Relaxed structures from a DFT study of a vacancy of P in InP (F-43m)

They can include metastable forms, forms that only their symmetry keeps from distorting, and reference structures, such as a clean host or a free molecule. Many lattices were held, and may come from another functional. Learned potentials proposed many of the starting structures, and made any amorphous part.

A supercell with the defect (108 In and 107 P atoms, net moment 1 μB), relaxed in HSE06:
215
Lattice="0 0 17.7201 0 17.7203 0 -17.7203 0 0" pbc="T T T"
In -14.779 2.933 0
In -11.828 5.911 0.001
In -5.891 5.895 0
In -0.007 5.902 0.008
In -14.782 8.871 0
In -8.847 8.855 0
In -2.947 8.866 0.007
In -11.801 11.8 -0.001
In -5.896 11.831 -0.001
In -8.866 14.769 0.001
In -11.809 17.718 0.002
In -2.969 15.009 0.224
In -17.717 17.475 0.246
P -16.243 1.445 1.5
P -10.335 1.48 1.475
P -4.444 1.459 1.452
P -13.301 4.421 1.476
P -7.381 4.427 1.473
P -1.475 4.413 1.474
P -16.251 7.385 1.475
P -10.336 7.384 1.475
P -4.424 7.385 1.474
P -13.295 10.338 1.473
P -7.376 10.343 1.476
P -1.474 10.351 1.474
P -16.232 13.306 1.454
P -10.335 13.285 1.475
P -4.433 13.319 1.494
P -13.282 16.244 1.476
P -7.393 16.246 1.474
In -17.692 15.008 2.712
In -2.968 17.495 2.708
In -2.946 5.901 2.945
In -0.005 8.867 2.947
In -14.727 0.016 2.978
In -8.865 -0.001 2.951
In -5.905 2.942 2.953
In -0.02 2.915 2.956
In -11.801 2.965 2.955
In -14.784 5.897 2.952
In -8.849 5.915 2.953
In -11.824 8.854 2.953
In -5.889 8.872 2.952
In -14.771 11.824 2.954
In -8.871 11.801 2.955
In -2.928 11.855 2.954
In -5.946 14.749 2.971
In -11.806 14.769 2.952
P -1.534 1.34 4.288
P -1.413 13.434 4.286
P -13.261 1.493 4.449
P -7.389 1.473 4.429
P -16.264 4.409 4.424
P -10.326 4.443 4.434
P -4.422 4.419 4.42
P -13.307 7.381 4.43
P -7.368 7.391 4.429
P -1.475 7.385 4.425
P -16.252 10.346 4.421
P -10.343 10.324 4.434
P -4.408 10.358 4.421
P -13.284 13.29 4.43
P -7.41 13.273 4.447
P -10.335 16.246 4.435
P -4.432 16.226 4.4
P -16.232 16.266 4.414
In -2.947 2.877 5.832
In -0.007 11.89 5.83
In -11.801 0.001 5.921
In -5.896 0.001 5.888
In -0.021 0.004 5.867
In -14.773 2.954 5.91
In -8.857 2.957 5.91
In -11.819 5.911 5.908
In -5.892 5.905 5.905
In -0.009 5.895 5.901
In -14.782 8.863 5.906
In -8.853 8.857 5.908
In -2.943 8.872 5.9
In -11.816 11.807 5.913
In -5.899 11.813 5.908
In -14.771 14.767 5.896
In -8.871 14.766 5.919
In -2.928 14.767 5.865
P -1.491 4.386 7.342
P -1.458 10.378 7.342
P -16.264 1.469 7.365
P -10.326 1.479 7.396
P -4.422 1.465 7.373
P -13.296 4.432 7.388
P -7.375 4.432 7.386
P -16.259 7.381 7.381
P -10.335 7.385 7.385
P -4.415 7.39 7.381
P -13.3 10.333 7.388
P -7.378 10.334 7.386
P -16.252 13.299 7.374
P -10.343 13.286 7.397
P -4.408 13.299 7.362
P -13.295 16.247 7.382
P -7.375 16.244 7.377
P -1.474 16.246 7.369
In -14.782 0 8.849
In -0.008 2.948 8.85
In -2.943 5.891 8.843
In -0.012 8.876 8.844
In -2.943 11.82 8.847
In -5.89 14.768 8.848
In -8.846 0 8.865
In -11.818 2.954 8.864
In -5.892 2.952 8.855
In -14.777 5.909 8.862
In -8.857 5.908 8.86
In -11.815 8.86 8.86
In -5.898 8.859 8.861
In -14.782 11.814 8.857
In -8.853 11.813 8.863
In -11.824 14.768 8.866
In -0.005 14.774 8.854
In -2.947 17.714 8.854
P -13.307 1.475 10.331
P -7.368 1.475 10.34
P -1.475 1.471 10.335
P -16.258 4.426 10.333
P -10.335 4.431 10.335
P -4.416 4.426 10.337
P -13.295 7.385 10.335
P -7.379 7.385 10.335
P -1.474 7.383 10.337
P -16.259 10.339 10.339
P -10.335 10.335 10.335
P -4.415 10.339 10.33
P -13.307 13.291 10.34
P -7.368 13.291 10.329
P -1.475 13.296 10.335
P -16.251 16.245 10.335
P -10.336 16.246 10.336
P -4.424 16.246 10.335
In -11.828 -0.001 11.809
In -5.891 -0.001 11.825
In -14.785 2.949 11.819
In -2.943 2.947 11.823
In -8.856 2.953 11.81
In -11.817 5.907 11.813
In -5.897 5.909 11.811
In -0.009 5.888 11.832
In -14.777 8.858 11.811
In -8.857 8.86 11.812
In -2.943 8.877 11.829
In -11.818 11.812 11.809
In -5.892 11.815 11.815
In -0.009 11.82 11.825
In -14.784 14.769 11.823
In -8.848 14.768 11.805
In -2.946 14.776 11.819
In -0.007 17.713 11.818
P -16.255 1.463 13.304
P -10.345 1.478 13.279
P -4.41 1.469 13.311
P -13.303 4.431 13.289
P -7.38 4.433 13.287
P -1.458 4.385 13.335
P -16.258 7.387 13.294
P -10.335 7.385 13.289
P -4.416 7.383 13.293
P -13.296 10.332 13.288
P -7.375 10.334 13.288
P -1.491 10.378 13.334
P -16.264 13.297 13.311
P -10.326 13.287 13.277
P -4.423 13.3 13.301
P -13.301 16.244 13.299
P -7.381 16.247 13.294
P -1.475 16.246 13.307
In -14.779 0 14.788
In -8.871 0.002 14.756
In -2.933 0.004 14.807
In -0.009 2.875 14.845
In -11.818 2.956 14.764
In -5.901 2.955 14.765
In -14.785 5.901 14.771
In -8.856 5.91 14.767
In -2.943 5.898 14.773
In -11.818 8.857 14.766
In -5.892 8.865 14.768
In -0.008 8.871 14.771
In -14.773 11.811 14.766
In -8.857 11.81 14.763
In -2.948 11.888 14.842
In -11.801 14.766 14.755
In -5.905 14.767 14.779
In -0.02 14.765 14.805
P -13.288 1.472 16.248
P -7.412 1.494 16.226
P -10.345 4.441 16.242
P -13.307 7.389 16.245
P -7.368 7.38 16.245
P -1.475 7.386 16.249
P -10.326 10.324 16.241
P -13.261 13.271 16.227
P -7.389 13.291 16.247
P -10.335 16.245 16.24
P -16.254 4.416 16.257
P -4.41 4.41 16.25
P -4.422 10.347 16.255
P -16.264 10.355 16.251
P -16.243 16.22 16.275
P -4.444 16.268 16.262
P -1.417 1.335 16.385
P -1.534 13.431 16.379
In -5.946 0.022 17.699
In -2.933 2.914 17.716
In -8.871 2.964 17.718
In -0.02 11.852 17.716
In -14.727 14.742 17.704
